Relaxed structures: P63mc CdS(10-10) on I41/a BaWO4(101)

4 cells of CdS(10-10) on 3 of BaWO4(101), with [2-42-3] along [1-3-1]; the film is strained by +1.7% and +1.4% in the plane and −1.8% along its normal. The learned potential PET-MAD placed the film on the substrate, for up to three pairs of terminations. DFT then relaxed up to 6 Å on each side of the interface, with the rest of the substrate held and the rest of the film rigid, and the same atoms of each slab alone.

The strained slab of P63mc CdS(10-10) alone (48 Cd and 48 S atoms), relaxed in r2SCAN+rVV10:
96
Lattice="8.4136 6.8779 0 -8.4136 6.8779 0 0 0 32" pbc="T T F"
S -3.187 5.506 6.503
S 1.018 5.506 6.504
S 5.224 5.505 6.506
S 1.019 12.384 6.505
Cd -3.19 3.195 7.201
Cd 1.015 3.196 7.202
Cd -3.192 10.072 7.202
Cd 1.015 10.074 7.202
Cd -5.291 6.21 7.678
Cd -1.084 6.209 7.678
Cd 3.121 6.21 7.677
Cd 7.328 6.21 7.677
S -1.087 1.95 7.766
S -5.294 8.828 7.766
S -1.087 8.827 7.766
S 3.119 8.828 7.765
S -5.295 5.348 10.134
S -1.088 5.348 10.134
S 3.119 5.349 10.133
S -1.087 12.226 10.133
Cd -1.088 2.795 10.193
Cd 3.119 2.795 10.193
Cd -1.088 9.673 10.193
Cd 3.118 9.673 10.193
S 1.015 1.871 11.268
Cd -7.398 6.191 11.287
Cd -3.192 6.191 11.287
Cd 1.015 6.191 11.287
Cd 5.222 6.191 11.287
S -3.192 8.749 11.268
S 1.015 8.749 11.268
S 5.222 8.749 11.268
Cd -3.192 2.752 13.653
Cd 1.015 2.752 13.653
S -3.192 5.311 13.673
S 1.015 5.311 13.673
S 5.222 5.311 13.673
Cd -3.192 9.63 13.653
Cd 1.015 9.63 13.653
S 1.015 12.189 13.673
S -1.088 1.871 14.796
Cd -5.295 6.191 14.816
Cd -1.088 6.191 14.816
Cd 3.119 6.191 14.816
Cd 7.325 6.191 14.816
S -5.295 8.749 14.796
S -1.088 8.749 14.796
S 3.119 8.749 14.796
Cd -1.088 2.752 17.181
Cd 3.118 2.752 17.181
S -5.295 5.311 17.201
S -1.088 5.311 17.201
S 3.119 5.311 17.201
Cd -1.088 9.63 17.181
Cd 3.119 9.63 17.181
S -1.088 12.189 17.201
S 1.015 1.871 18.325
Cd -7.398 6.191 18.344
Cd -3.192 6.191 18.344
Cd 1.015 6.191 18.344
Cd 5.222 6.191 18.344
S -3.192 8.749 18.325
S 1.015 8.749 18.325
S 5.222 8.749 18.325
Cd -3.192 2.752 20.71
Cd 1.015 2.752 20.71
S -3.192 5.311 20.73
S 1.015 5.311 20.73
S 5.222 5.311 20.73
Cd -3.192 9.63 20.71
Cd 1.015 9.63 20.71
S 1.015 12.189 20.73
Cd -5.295 6.234 21.804
Cd -1.088 6.234 21.804
Cd 3.119 6.234 21.804
Cd 7.325 6.234 21.804
S -1.088 1.909 21.868
S -5.295 8.787 21.868
S -1.088 8.787 21.868
S 3.119 8.787 21.868
S -5.293 5.386 24.229
S -1.086 5.386 24.229
S 3.121 5.386 24.229
S -1.086 12.264 24.229
Cd -1.088 2.77 24.322
Cd 3.119 2.77 24.322
Cd -1.088 9.648 24.322
Cd 3.119 9.648 24.322
Cd -7.395 6.634 24.798
Cd -3.188 6.634 24.798
Cd 1.019 6.634 24.798
Cd 5.225 6.634 24.798
S 1.015 2.067 25.497
S -3.192 8.945 25.497
S 1.015 8.945 25.497
S 5.222 8.945 25.497
